Relaxed structures: V5Ga2C3

One point defect at a time was put into V5Ga2C3: V vacancy (site 3 of 3); V-on-Ga antisite. The perfect cell has 40 atoms. Its lattice was held, and the atoms relaxed.

A neutral V vacancy (site 3 of 3) in V5Ga2C3 (R-3m), 40-atom cell, relaxed in r2SCAN:
{"group": "R3m", "cell": {"a": 5.841, "c": 45.524}, "sites": [["C", "3a", 0, 0, 0.3596], ["C", "3a", 0, 0, 0.5], ["C", "3a", 0, 0, 0.6387], ["C", "9b", 0.0002, 0.5001, 0.6392], ["C", "9b", 0.1668, 0.3335, 0.8336], ["C", "9b", 0.1669, 0.3338, 0.6934], ["Ga", "3a", 0, 0, 0.0962], ["Ga", "3a", 0, 0, 0.9044], ["Ga", "9b", 0.0086, 0.5043, 0.9047], ["Ga", "9b", 0.167, 0.3341, 0.4295], ["V", "3a", 0, 0, 0.0014], ["V", "3a", 0, 0, 0.1911], ["V", "3a", 0, 0, 0.7159], ["V", "3a", 0, 0, 0.8093], ["V", "9b", 0.0006, 0.5003, 0.8093], ["V", "9b", 0.0007, 0.5004, 0.1909], ["V", "9b", 0.0041, 0.502, 0.999], ["V", "9b", 0.1674, 0.3348, 0.0497], ["V", "9b", 0.1703, 0.3406, 0.6175]]}

A neutral V vacancy (site 3 of 3) in V5Ga2C3 (R-3m), 40-atom cell, relaxed in PBEsol:
{"group": "R3m", "cell": {"a": 5.8, "c": 45.358}, "sites": [["C", "3a", 0, 0, 0.361], ["C", "3a", 0, 0, 0.4999], ["C", "3a", 0, 0, 0.6405], ["C", "9b", 0.0001, 0.5, 0.4997], ["C", "9b", 0.0005, 0.5002, 0.6401], ["C", "9b", 0.0029, 0.5014, 0.3609], ["Ga", "3a", 0, 0, 0.0956], ["Ga", "3a", 0, 0, 0.9038], ["Ga", "9b", 0.0006, 0.5003, 0.9038], ["Ga", "9b", 0.1709, 0.3418, 0.4285], ["V", "3a", 0, 0, 0.1906], ["V", "3a", 0, 0, 0.2841], ["V", "3a", 0, 0, 0.809], ["V", "3a", 0, 0, 0.9988], ["V", "9b", 0.0012, 0.5006, 0.2837], ["V", "9b", 0.0071, 0.5036, 0.7158], ["V", "9b", 0.1669, 0.3338, 0.524], ["V", "9b", 0.1669, 0.3339, 0.1424], ["V", "9b", 0.1683, 0.3367, 0.3343]]}

A neutral V-on-Ga antisite in V5Ga2C3 (R-3m), 40-atom cell, relaxed in r2SCAN:
{"group": "R3m", "cell": {"a": 5.841, "c": 45.524}, "sites": [["C", "3a", 0, 0, 0.3599], ["C", "3a", 0, 0, 0.5004], ["C", "3a", 0, 0, 0.6394], ["C", "9b", 0.0014, 0.5007, 0.3603], ["C", "9b", 0.0015, 0.5007, 0.5002], ["C", "9b", 0.1667, 0.3334, 0.9728], ["Ga", "3a", 0, 0, 0.9036], ["Ga", "9b", 0.0002, 0.5001, 0.9036], ["Ga", "9b", 0.0053, 0.5026, 0.0965], ["V", "3a", 0, 0, 0.0966], ["V", "3a", 0, 0, 0.1908], ["V", "3a", 0, 0, 0.283], ["V", "3a", 0, 0, 0.7169], ["V", "3a", 0, 0, 0.8094], ["V", "3a", 0, 0, 0.9999], ["V", "9b", 0.0002, 0.5001, 0.9998], ["V", "9b", 0.0006, 0.5003, 0.7167], ["V", "9b", 0.0021, 0.501, 0.8094], ["V", "9b", 0.1667, 0.3335, 0.6165], ["V", "9b", 0.1669, 0.3338, 0.5244]]}

A neutral V-on-Ga antisite in V5Ga2C3 (R-3m), 40-atom cell, relaxed in PBEsol:
{"group": "R3m", "cell": {"a": 5.8, "c": 45.358}, "sites": [["C", "3a", 0, 0, 0.3604], ["C", "3a", 0, 0, 0.4998], ["C", "3a", 0, 0, 0.6401], ["C", "9b", 0.0001, 0.5, 0.3603], ["C", "9b", 0.1673, 0.3345, 0.8332], ["C", "9b", 0.1673, 0.3347, 0.9731], ["Ga", "3a", 0, 0, 0.0965], ["Ga", "9b", 0.1667, 0.3334, 0.4298], ["Ga", "9b", 0.1689, 0.3378, 0.2368], ["V", "3a", 0, 0, 0], ["V", "3a", 0, 0, 0.1906], ["V", "3a", 0, 0, 0.2831], ["V", "3a", 0, 0, 0.7169], ["V", "3a", 0, 0, 0.8093], ["V", "3a", 0, 0, 0.9039], ["V", "9b", 0.0003, 0.5001, 0.7168], ["V", "9b", 0.0004, 0.5002, 0.8091], ["V", "9b", 0.1668, 0.3335, 0.3335], ["V", "9b", 0.1671, 0.3341, 0.6166], ["V", "9b", 0.1677, 0.3353, 0.5239]]}
